Relaxed crystal structures

U2N3 (P-3m1), relaxed in r2SCAN:
{"group": "P-3m1", "cell": {"a": 3.713, "c": 5.747}, "sites": [["U", "2d", "1/3", "2/3", 0.2415], ["N", "1a", 0, 0, 0], ["N", "2d", "1/3", "2/3", 0.6478]]}

Th2AsN2 (P-3m1), relaxed in r2SCAN:
{"group": "P-3m1", "cell": {"a": 3.994, "c": 7.518}, "sites": [["Th", "2d", "1/3", "2/3", 0.3027], ["As", "1a", 0, 0, 0], ["N", "2d", "1/3", "2/3", 0.6216]]}

HgCd4 (P-3m1), relaxed in r2SCAN:
{"group": "P-3m1", "cell": {"a": 3, "c": 14.527}, "sites": [["Hg", "1a", 0, 0, 0], ["Cd", "2d", "1/3", "2/3", 0.2064], ["Cd", "2d", "1/3", "2/3", 0.5971]]}

Cd4Zn (P-3m1), relaxed in r2SCAN:
{"group": "P-3m1", "cell": {"a": 3.025, "c": 12.866}, "sites": [["Zn", "1a", 0, 0, 0], ["Cd", "2d", "1/3", "2/3", 0.1819], ["Cd", "2d", "1/3", "2/3", 0.6072]]}

Cd (P-3m1), relaxed in r2SCAN:
{"group": "P-3m1", "cell": {"a": 2.959, "c": 14.618}, "sites": [["Cd", "1a", 0, 0, 0], ["Cd", "2d", "1/3", "2/3", 0.202], ["Cd", "2d", "1/3", "2/3", 0.5987]]}

Zn (P-3m1), relaxed in r2SCAN:
{"group": "P-3m1", "cell": {"a": 2.59, "c": 12.609}, "sites": [["Zn", "1a", 0, 0, 0], ["Zn", "2d", "1/3", "2/3", 0.2046], ["Zn", "2d", "1/3", "2/3", 0.5972]]}

CdZn4 (P-3m1), relaxed in r2SCAN:
{"group": "P-3m1", "cell": {"a": 2.73, "c": 12.681}, "sites": [["Cd", "1a", 0, 0, 0], ["Zn", "2d", "1/3", "2/3", 0.2328], ["Zn", "2d", "1/3", "2/3", 0.5878]]}

Cd (P-3m1), relaxed in r2SCAN:
{"group": "P-3m1", "cell": {"a": 2.949, "c": 15.305}, "sites": [["Cd", "1a", 0, 0, 0], ["Cd", "2d", "1/3", "2/3", 0.19], ["Cd", "2d", "1/3", "2/3", 0.4054]]}
